Relaxed structures: CaHgGeSe3

In CaHgGeSe3, one Ge atom in 6 was replaced by Al, Ga or In. All runs used one cell of 36 atoms, in which the atoms and the lattice relaxed.

CaHgGeSe3 (P-6), relaxed in r2SCAN:
{"group": "P-6", "cell": {"a": 7.088, "c": 4.345}, "sites": [["Ca", "1a", 0, 0, 0], ["Ge", "1f", "2/3", "1/3", 0.5], ["Hg", "1c", "1/3", "2/3", 0], ["Se", "3k", 0.3174, 0.2645, 0.5]]}

Al substituting for Ge in CaHgGeSe3 (P-6), 1 in 6, relaxed in r2SCAN:
{"group": "R3", "cell": {"a": 12.235, "c": 25.731}, "sites": [["Al", "3a", 0, 0, 0.3336], ["Ca", "9b", 0.0017, 0.3339, 0.251], ["Ca", "9b", 0.0075, 0.3389, 0.4156], ["Ge", "3a", 0, 0, 0.0005], ["Ge", "3a", 0, 0, 0.1652], ["Ge", "3a", 0, 0, 0.5028], ["Ge", "3a", 0, 0, 0.6654], ["Ge", "3a", 0, 0, 0.832], ["Hg", "9b", 0.0134, 0.6697, 0.0796], ["Hg", "9b", 0.0205, 0.6725, 0.9208], ["Se", "9b", 0.0592, 0.2095, 0.3335], ["Se", "9b", 0.0723, 0.2112, 0.0006], ["Se", "9b", 0.0729, 0.2112, 0.1649], ["Se", "9b", 0.0785, 0.2121, 0.5019], ["Se", "9b", 0.0791, 0.2122, 0.8331], ["Se", "9b", 0.0913, 0.2136, 0.6658]]}

Al substituting for Ge in CaHgGeSe3 (P-6), 1 in 6, relaxed in PBE:
{"group": "R3", "cell": {"a": 12.327, "c": 26.222}, "sites": [["Al", "3a", 0, 0, 0.0003], ["Ca", "9b", 0.0026, 0.3344, 0.9183], ["Ca", "9b", 0.0073, 0.3391, 0.0816], ["Ge", "3a", 0, 0, 0.1691], ["Ge", "3a", 0, 0, 0.3324], ["Ge", "3a", 0, 0, 0.4992], ["Ge", "3a", 0, 0, 0.667], ["Ge", "3a", 0, 0, 0.8316], ["Hg", "9b", 0.0133, 0.6693, 0.7477], ["Hg", "9b", 0.0203, 0.6718, 0.586], ["Se", "9b", 0.0575, 0.2096, 0.0003], ["Se", "9b", 0.0684, 0.2122, 0.8316], ["Se", "9b", 0.0723, 0.2134, 0.6671], ["Se", "9b", 0.0732, 0.2131, 0.1683], ["Se", "9b", 0.0739, 0.2133, 0.5], ["Se", "9b", 0.0908, 0.2152, 0.3326]]}

Ga substituting for Ge in CaHgGeSe3 (P-6), 1 in 6, relaxed in r2SCAN:
{"group": "R3", "cell": {"a": 12.227, "c": 25.78}, "sites": [["Ca", "9b", 0.0002, 0.3328, 0.2502], ["Ca", "9b", 0.0059, 0.3372, 0.4164], ["Ga", "3a", 0, 0, 0.3335], ["Ge", "3a", 0, 0, 0.0006], ["Ge", "3a", 0, 0, 0.1657], ["Ge", "3a", 0, 0, 0.5028], ["Ge", "3a", 0, 0, 0.6656], ["Ge", "3a", 0, 0, 0.8316], ["Hg", "9b", 0.0139, 0.6698, 0.0781], ["Hg", "9b", 0.0198, 0.6726, 0.9223], ["Se", "9b", 0.0601, 0.2113, 0.3334], ["Se", "9b", 0.0709, 0.2111, 0.0006], ["Se", "9b", 0.0753, 0.2117, 0.1652], ["Se", "9b", 0.0798, 0.2125, 0.5019], ["Se", "9b", 0.0809, 0.2126, 0.8328], ["Se", "9b", 0.0876, 0.2134, 0.6659]]}

Ga substituting for Ge in CaHgGeSe3 (P-6), 1 in 6, relaxed in PBE:
{"group": "R3", "cell": {"a": 12.322, "c": 26.288}, "sites": [["Ca", "9b", 0.0011, 0.3335, 0.9176], ["Ca", "9b", 0.0056, 0.3375, 0.0824], ["Ga", "3a", 0, 0, 0.0003], ["Ge", "3a", 0, 0, 0.1692], ["Ge", "3a", 0, 0, 0.3326], ["Ge", "3a", 0, 0, 0.4988], ["Ge", "3a", 0, 0, 0.6669], ["Ge", "3a", 0, 0, 0.832], ["Hg", "9b", 0.0135, 0.6695, 0.7464], ["Hg", "9b", 0.0193, 0.6719, 0.5872], ["Se", "9b", 0.0591, 0.2126, 0.0001], ["Se", "9b", 0.0705, 0.2126, 0.8319], ["Se", "9b", 0.0709, 0.2134, 0.667], ["Se", "9b", 0.0742, 0.2133, 0.1683], ["Se", "9b", 0.0753, 0.2135, 0.4997], ["Se", "9b", 0.087, 0.215, 0.3327]]}

In substituting for Ge in CaHgGeSe3 (P-6), 1 in 6, relaxed in r2SCAN:
{"group": "R3", "cell": {"a": 12.302, "c": 25.723}, "sites": [["Ca", "9b", 0.0033, 0.3421, 0.2511], ["Ca", "9b", 0.0043, 0.344, 0.4155], ["Ge", "3a", 0, 0, 0.168], ["Ge", "3a", 0, 0, 0.5008], ["Ge", "3a", 0, 0, 0.6657], ["Ge", "3a", 0, 0, 0.8312], ["Ge", "3a", 0, 0, 0.9997], ["Hg", "9b", 0.0133, 0.678, 0.0815], ["Hg", "9b", 0.0185, 0.6756, 0.9192], ["In", "3a", 0, 0, 0.3338], ["Se", "9b", 0.0686, 0.2093, 0.9999], ["Se", "9b", 0.069, 0.2093, 0.1671], ["Se", "9b", 0.0729, 0.2295, 0.3337], ["Se", "9b", 0.077, 0.2107, 0.8335], ["Se", "9b", 0.0773, 0.211, 0.4995], ["Se", "9b", 0.097, 0.2128, 0.666]]}

In substituting for Ge in CaHgGeSe3 (P-6), 1 in 6, relaxed in PBE:
{"group": "R3", "cell": {"a": 12.405, "c": 26.222}, "sites": [["Ca", "9b", 0.0034, 0.342, 0.9178], ["Ca", "9b", 0.0039, 0.3437, 0.0821], ["Ge", "3a", 0, 0, 0.1675], ["Ge", "3a", 0, 0, 0.3326], ["Ge", "3a", 0, 0, 0.4984], ["Ge", "3a", 0, 0, 0.6663], ["Ge", "3a", 0, 0, 0.8342], ["Hg", "9b", 0.0139, 0.6769, 0.7479], ["Hg", "9b", 0.0184, 0.6748, 0.5861], ["In", "3a", 0, 0, 0.0003], ["Se", "9b", 0.0666, 0.211, 0.6665], ["Se", "9b", 0.0666, 0.2105, 0.8336], ["Se", "9b", 0.0686, 0.2295, 0.0003], ["Se", "9b", 0.0732, 0.2119, 0.1661], ["Se", "9b", 0.0736, 0.2119, 0.5003], ["Se", "9b", 0.094, 0.2141, 0.3328]]}
